Relaxed structures: Pm-3m RbCaF3(100) on Fm-3m KCl(100)

1 cell of RbCaF3(100) on 1 of KCl(100), with [001] along [011]; the film is strained by −0.6% and −0.6% in the plane and +0.4% along its normal. The learned potential PET-MAD placed the film on the substrate, for up to three pairs of terminations. DFT then relaxed up to 6 Å on each side of the interface, with the rest of the substrate held and the rest of the film rigid, and the same atoms of each slab alone.

The interface (5 Ca, 6 Cl, 15 F, 6 K and 5 Rb atoms), relaxed in r2SCAN+rVV10:
37
Lattice="4.4126 0 0 0 4.4126 0 0 0 51.2" pbc="T T F"
Cl 4.41 0.002 6.514
K 2.205 2.208 6.54
K 0.007 0.005 9.632
Cl 2.209 2.209 9.633
Cl 0 0 12.757
K 2.206 2.206 12.757
K 0 0 15.877
Cl 2.206 2.206 15.877
K 2.227 2.2 18.949
Cl 0.022 4.406 19.057
Cl 2.256 2.191 21.958
K 0.049 4.397 22.385
F 0.061 2.187 24.682
Ca 2.267 2.188 24.683
F 2.274 4.394 24.682
F 2.268 2.189 26.881
Rb 0.063 4.389 26.876
F 0.064 2.187 29.098
Ca 2.27 2.187 29.098
F 2.27 4.393 29.098
F 2.27 2.187 31.326
Rb 0.064 4.393 31.326
F 0.064 2.187 33.554
Ca 2.27 2.187 33.554
F 2.27 4.393 33.554
F 2.27 2.187 35.783
Rb 0.064 4.393 35.783
F 0.064 2.187 38.011
Ca 2.27 2.187 38.011
F 2.27 4.393 38.011
F 2.271 2.19 40.23
Rb 0.058 4.39 40.201
F 0.061 2.183 42.436
F 2.267 4.393 42.429
Ca 2.266 2.186 42.466
Rb 0.063 4.393 44.466
F 2.269 2.191 44.674

The strained slab of Pm-3m RbCaF3(100) alone (5 Ca, 15 F and 5 Rb atoms), relaxed in r2SCAN+rVV10:
25
Lattice="4.4126 0 0 0 4.4126 0 0 0 33.6" pbc="T T F"
F 0.073 2.182 6.834
Ca 2.28 2.182 6.824
F 2.278 4.388 6.832
F 2.28 2.181 8.99
Rb 0.076 4.388 8.966
F 0.075 2.183 11.213
Ca 2.281 2.183 11.213
F 2.281 4.389 11.213
F 2.281 2.183 13.441
Rb 0.075 4.389 13.441
F 0.075 2.183 15.669
Ca 2.281 2.183 15.669
F 2.281 4.389 15.669
F 2.281 2.183 17.897
Rb 0.075 4.389 17.897
F 0.075 2.183 20.125
Ca 2.281 2.183 20.125
F 2.281 4.389 20.125
F 2.282 2.186 22.345
Rb 0.069 4.386 22.315
F 2.278 4.389 24.544
F 0.072 2.179 24.55
Ca 2.277 2.182 24.581
Rb 0.074 4.388 26.581
F 2.281 2.187 26.789

The interface (5 Ca, 6 Cl, 15 F, 6 K and 5 Rb atoms), relaxed in r2SCAN+rVV10:
37
Lattice="4.4126 0 0 0 4.4126 0 0 0 51.84" pbc="T T F"
Cl 4.41 0.002 6.738
K 2.205 2.208 6.763
K 0.007 0.005 9.855
Cl 2.209 2.209 9.856
Cl 0 0 12.98
K 2.206 2.206 12.98
K 0 0 16.1
Cl 2.206 2.206 16.1
K 2.21 2.194 19.206
Cl 0.004 4.4 19.24
Cl 2.214 2.181 22.282
K 0.007 4.387 22.426
F 0.01 4.376 25.104
Rb 2.201 2.162 25.413
Ca 0.001 4.37 27.33
F 4.412 2.164 27.394
F 2.208 4.369 27.394
Rb 2.207 2.158 29.597
F 0.004 4.371 29.558
F 0.004 2.162 31.775
Ca 0.004 4.368 31.775
F 2.21 4.368 31.775
Rb 2.21 2.162 34.003
F 0.004 4.368 34.003
F 0.004 2.162 36.231
Ca 0.004 4.368 36.231
F 2.21 4.368 36.231
Rb 2.21 2.162 38.46
F 0.004 4.368 38.46
F 0.004 2.162 40.688
Ca 0.004 4.368 40.688
F 2.21 4.368 40.688
Rb 2.207 2.161 42.932
F 0.004 4.369 42.913
F 4.408 2.16 45.089
Ca 0.002 4.366 45.077
F 2.208 4.365 45.085

The strained slab of Pm-3m RbCaF3(100) alone (5 Ca, 15 F and 5 Rb atoms), relaxed in r2SCAN+rVV10:
25
Lattice="4.4126 0 0 0 4.4126 0 0 0 33.6" pbc="T T F"
F 0.013 4.371 6.824
Rb 2.201 2.153 7.027
Ca 0.003 4.364 9.024
F 0.001 2.158 9.067
F 2.21 4.361 9.065
Rb 2.208 2.159 11.294
F 0.008 4.366 11.261
F 0.008 2.16 13.476
Ca 0.008 4.366 13.476
F 2.214 4.366 13.476
Rb 2.214 2.16 15.705
F 0.008 4.366 15.705
F 0.008 2.16 17.933
Ca 0.008 4.366 17.933
F 2.214 4.366 17.933
Rb 2.214 2.16 20.161
F 0.008 4.366 20.161
F 0.008 2.16 22.389
Ca 0.008 4.366 22.389
F 2.214 4.366 22.389
Rb 2.211 2.159 24.633
F 0.008 4.367 24.614
F 0 2.158 26.79
Ca 0.006 4.364 26.778
F 2.212 4.364 26.786
